Relaxed crystal structures

TaCrB3 (Cmcm), relaxed in PBEsol:
{"group": "Cmcm", "cell": {"a": 3.154, "b": 18.378, "c": 3.021}, "sites": [["Ta", "4c", 0, 0.0744, 0.25], ["Cr", "4c", 0, 0.7963, 0.25], ["B", "4c", 0, 0.3751, 0.25], ["B", "4c", 0, 0.4755, 0.25], ["B", "4c", 0, 0.6774, 0.25]]}
